Relaxed crystal structures

K3Ca2SbO6 (C2/m), relaxed in r2SCAN:
{"group": "C2/m", "cell": {"a": 5.857, "b": 10.129, "c": 6.422, "beta": 107.83}, "sites": [["K", "2a", 0, 0, 0], ["K", "4g", 0, 0.3291, 0], ["Ca", "4h", 0, 0.1664, 0.5], ["Sb", "2d", 0, 0.5, 0.5], ["O", "4i", 0.2729, 0, 0.6854], ["O", "8j", 0.2071, 0.3548, 0.6846]]}

K3TaO4 (P-62m), relaxed in r2SCAN:
{"group": "P-62m", "cell": {"a": 6.51, "c": 3.958}, "sites": [["K", "3f", 0.4228, 0, 0], ["Ta", "1b", 0, 0, 0.5], ["O", "1a", 0, 0, 0], ["O", "3g", 0.709, 0, 0.5]]}

K4HfTiO6 (Cm), relaxed in r2SCAN:
{"group": "Cm", "cell": {"a": 6.99, "b": 10.22, "c": 5.633, "beta": 90.2}, "sites": [["Ti", "2a", 0.585, 0, 0.255], ["Hf", "2a", 0.4094, 0, 0.7545], ["O", "2a", 0.8336, 0, 0.2864], ["O", "2a", 0.1384, 0, 0.7868], ["O", "4b", 0.5128, 0.1272, 0.0055], ["O", "4b", 0.4911, 0.1274, 0.4891], ["K", "4b", 0.1385, 0.1636, 0.2364], ["K", "4b", 0.8509, 0.1625, 0.7338]]}

CsKHfO3 (Cc), relaxed in r2SCAN:
{"group": "Cc", "cell": {"a": 10.791, "b": 7.515, "c": 5.831, "beta": 90.87}, "sites": [["Hf", "4a", 0, 0.084, 0.255], ["O", "4a", 0.0137, 0.3346, 0.3066], ["O", "4a", 0.1175, 0.0422, -0.0232], ["O", "4a", -0.1262, -0.0009, 0.0048], ["K", "4a", 0.1639, 0.6228, 0.2402], ["Cs", "4a", -0.1595, 0.6459, 0.2522]]}

K8HfTi3O12 (Amm2), relaxed in r2SCAN:
{"group": "Amm2", "cell": {"a": 11.075, "b": 10.113, "c": 6.984}, "sites": [["K", "4d", 0, 0.1638, 0], ["K", "4e", 0.5, 0.1617, 0.0042], ["K", "8f", 0.2556, 0.163, 0.7091], ["Hf", "2a", 0, 0, 0.4397], ["Ti", "2b", 0.5, 0, 0.442], ["Ti", "4c", 0.2558, 0, 0.2679], ["O", "2a", 0, 0, 0.7121], ["O", "2b", 0.5, 0, 0.6934], ["O", "4c", 0.2621, 0, 0.0173], ["O", "8f", 0.1313, 0.1288, 0.3473], ["O", "8f", 0.3771, 0.1252, 0.3568]]}

K4ZrTiO6 (Cm), relaxed in r2SCAN:
{"group": "Cm", "cell": {"a": 6.982, "b": 10.248, "c": 5.664, "beta": 90.27}, "sites": [["Ti", "2a", 0.585, 0, 0.255], ["Zr", "2a", 0.4074, 0, 0.7543], ["O", "2a", 0.8335, 0, 0.2925], ["O", "2a", 0.1353, 0, 0.7929], ["O", "4b", 0.5151, 0.127, 0.0056], ["O", "4b", 0.4895, 0.1274, 0.4862], ["K", "4b", 0.1368, 0.1639, 0.2331], ["K", "4b", 0.8492, 0.1628, 0.7293]]}

K6ZrTi2O9 (Cm), relaxed in r2SCAN:
{"group": "Cm", "cell": {"a": 6.988, "b": 10.159, "c": 16.767, "beta": 90.09}, "sites": [["Ti", "2a", 0.585, 0, 0], ["Zr", "2a", 0.4078, 0, 0.169], ["Ti", "2a", 0.5833, 0, 0.3379], ["Ti", "2a", 0.4084, 0, 0.4989], ["Ti", "2a", 0.5825, 0, 0.6607], ["Zr", "2a", 0.4094, 0, 0.8304], ["O", "2a", 0.8342, 0, 0.0074], ["O", "2a", 0.1352, 0, 0.1775], ["O", "2a", 0.8327, 0, 0.3475], ["O", "2a", 0.157, 0, 0.5032], ["O", "2a", 0.8335, 0, 0.6614], ["O", "2a", 0.136, 0, 0.8364], ["O", "4b", 0.4945, 0.1284, 0.0792], ["O", "4b", 0.5103, 0.1286, 0.2547], ["O", "4b", 0.4888, 0.1247, 0.4169], ["O", "4b", 0.4983, 0.1246, 0.5793], ["O", "4b", 0.4987, 0.1287, 0.7416], ["O", "4b", 0.5098, 0.1282, 0.9168], ["K", "4b", 0.1388, 0.1641, 0.9959], ["K", "4b", 0.8488, 0.1633, 0.1643], ["K", "4b", 0.1395, 0.1624, 0.335], ["K", "4b", 0.8461, 0.1618, 0.4962], ["K", "4b", 0.1417, 0.1638, 0.6569], ["K", "4b", 0.8496, 0.1638, 0.8261]]}

K4HfTiO6 (Cm), relaxed in r2SCANh:
{"group": "Cm", "cell": {"a": 6.978, "b": 10.209, "c": 5.625, "beta": 90.21}, "sites": [["Ti", "2a", 0.585, 0, 0.255], ["Hf", "2a", 0.4095, 0, 0.7544], ["O", "2a", 0.8329, 0, 0.2867], ["O", "2a", 0.1386, 0, 0.7871], ["O", "4b", 0.5131, 0.1268, 0.0057], ["O", "4b", 0.4912, 0.1271, 0.4888], ["K", "4b", 0.138, 0.1637, 0.236], ["K", "4b", 0.8514, 0.1626, 0.7332]]}
